Relaxed structures: BaAuIn3

Films of BaAuIn3 with (100) faces were cut to different thicknesses. Each has the bulk's composition, and bare surfaces. The in-plane lattice was held at the bulk's, and all atoms relaxed.

BaAuIn3 (I4mm), relaxed in r2SCAN+D3(BJ):
{"group": "I4mm", "cell": {"a": 4.766, "c": 12.037}, "sites": [["Au", "2a", 0, 0, 0.6209], ["Ba", "2a", 0, 0, 0.0023], ["In", "2a", 0, 0, 0.3946], ["In", "4b", 0, 0.5, 0.245]]}

The (100) surface of BaAuIn3 (I4mm), 4.7 Å film, relaxed in r2SCAN:
10
Lattice="12.0948 0 0 0 4.8003 0 0 0 15.374" pbc="T T F"
In 9.159 0 6.081
Ba 6.032 2.4 6.438
In 2.823 0 6.521
In 10.844 2.4 6.49
Au 1.474 2.4 7.052
Au 7.522 0 8.322
In 4.796 0 8.884
Ba 12.079 0 8.936
In 8.87 2.4 8.853
In 3.111 2.4 9.293

The (100) surface of BaAuIn3 (I4mm), 4.7 Å film, relaxed in PBEsol:
10
Lattice="11.9749 0 0 0 4.7483 0 0 0 15.374" pbc="T T F"
In 9.033 0 6.06
Ba 5.954 2.374 6.491
In 10.755 2.374 6.451
In 2.824 0 6.564
Au 1.464 2.374 7.051
Au 7.452 0 8.323
In 8.812 2.374 8.81
In 4.767 0 8.923
Ba 11.942 0 8.883
In 3.045 2.374 9.314

The (100) surface of BaAuIn3 (I4mm), 4.7 Å film, relaxed in r2SCAN+D3(BJ):
10
Lattice="12.0406 0 0 0 4.765 0 0 0 15.374" pbc="T T F"
In 9.085 0 6.053
Ba 6.005 2.382 6.408
In 2.836 0 6.498
In 10.795 2.382 6.494
Au 1.475 2.382 7.045
Au 7.496 0 8.329
In 4.775 0 8.88
In 8.856 2.382 8.876
Ba 12.025 0 8.966
In 3.064 2.382 9.321

The (100) surface of BaAuIn3 (I4mm), 7.1 Å film, relaxed in r2SCAN:
15
Lattice="12.0948 0 0 0 4.8003 0 0 0 17.748" pbc="T T F"
In 10.73 2.4 6.306
In 2.875 0 6.449
In 9.024 0 6.42
Ba 6.181 2.4 6.539
Au 1.334 2.4 6.787
Ba 0.004 0 8.874
In 4.833 0 8.874
Au 7.578 0 8.874
In 3.172 2.4 8.874
In 9.069 2.4 8.874
Au 1.334 2.4 10.961
Ba 6.181 2.4 11.209
In 2.875 0 11.299
In 9.024 0 11.328
In 10.73 2.4 11.442

The (100) surface of BaAuIn3 (I4mm), 7.1 Å film, relaxed in PBEsol:
15
Lattice="11.9749 0 0 0 4.7483 0 0 0 17.748" pbc="T T F"
In 10.628 2.374 6.307
In 8.922 0 6.433
In 2.834 0 6.484
Ba 6.126 2.374 6.597
Au 1.319 2.374 6.801
Ba -0.001 0 8.874
In 4.796 0 8.874
Au 7.511 0 8.874
In 3.138 2.374 8.874
In 9.002 2.374 8.874
Au 1.319 2.374 10.947
Ba 6.126 2.374 11.151
In 2.834 0 11.264
In 8.922 0 11.315
In 10.628 2.374 11.441

The (100) surface of BaAuIn3 (I4mm), 7.1 Å film, relaxed in r2SCAN+D3(BJ):
15
Lattice="12.0406 0 0 0 4.765 0 0 0 17.748" pbc="T T F"
In 10.681 2.382 6.301
In 2.875 0 6.443
In 8.981 0 6.425
Ba 6.145 2.382 6.528
Au 1.331 2.382 6.781
Ba 0.005 0 8.874
In 4.81 0 8.874
Au 7.54 0 8.874
In 3.155 2.382 8.874
In 9.032 2.382 8.874
Au 1.331 2.382 10.967
Ba 6.145 2.382 11.219
In 2.875 0 11.305
In 8.981 0 11.323
In 10.681 2.382 11.447

The (100) surface of BaAuIn3 (I4mm), 9.5 Å film, relaxed in r2SCAN:
20
Lattice="12.0948 0 0 0 4.8003 0 0 0 20.122" pbc="T T F"
In 10.705 2.4 6.317
In 2.842 0 6.393
In 9.051 0 6.412
Ba 6.175 2.4 6.569
Au 1.334 2.4 6.75
Ba 0.035 0 8.832
In 4.792 0 8.764
Au 7.548 0 8.809
In 3.062 2.4 8.926
In 9.072 2.4 8.897
In 3.025 0 11.225
In 9.11 0 11.196
Au 1.5 2.4 11.313
Ba 6.082 2.4 11.29
In 10.839 2.4 11.358
Au 7.381 0 13.372
Ba 0.128 0 13.553
In 3.004 2.4 13.71
In 8.889 2.4 13.729
In 4.657 0 13.805

The (100) surface of BaAuIn3 (I4mm), 9.5 Å film, relaxed in PBEsol:
20
Lattice="11.9749 0 0 0 4.7483 0 0 0 20.122" pbc="T T F"
In 10.625 2.374 6.328
In 8.952 0 6.433
In 2.826 0 6.451
Ba 6.08 2.374 6.635
Au 1.343 2.374 6.771
Ba 0.037 0 8.831
In 4.745 0 8.806
Au 7.465 0 8.8
In 8.981 2.374 8.879
In 3.02 2.374 8.963
In 2.994 0 11.243
In 9.008 0 11.159
Au 1.477 2.374 11.322
Ba 6.024 2.374 11.291
In 10.732 2.374 11.316
Au 7.33 0 13.351
Ba 0.093 0 13.487
In 2.964 2.374 13.689
In 8.814 2.374 13.67
In 4.638 0 13.794

The (100) surface of BaAuIn3 (I4mm), 9.5 Å film, relaxed in r2SCAN+D3(BJ):
20
Lattice="12.0406 0 0 0 4.765 0 0 0 20.122" pbc="T T F"
In 10.664 2.382 6.312
In 2.851 0 6.394
In 9.001 0 6.419
Ba 6.126 2.382 6.562
Au 1.339 2.382 6.746
Ba 0.04 0 8.835
In 4.766 0 8.783
Au 7.506 0 8.818
In 3.048 2.382 8.934
In 9.031 2.382 8.886
In 3.01 0 11.236
In 9.068 0 11.188
Au 1.485 2.382 11.304
Ba 6.06 2.382 11.287
In 10.786 2.382 11.339
Au 7.359 0 13.376
Ba 0.106 0 13.56
In 2.981 2.382 13.703
In 8.871 2.382 13.728
In 4.643 0 13.81
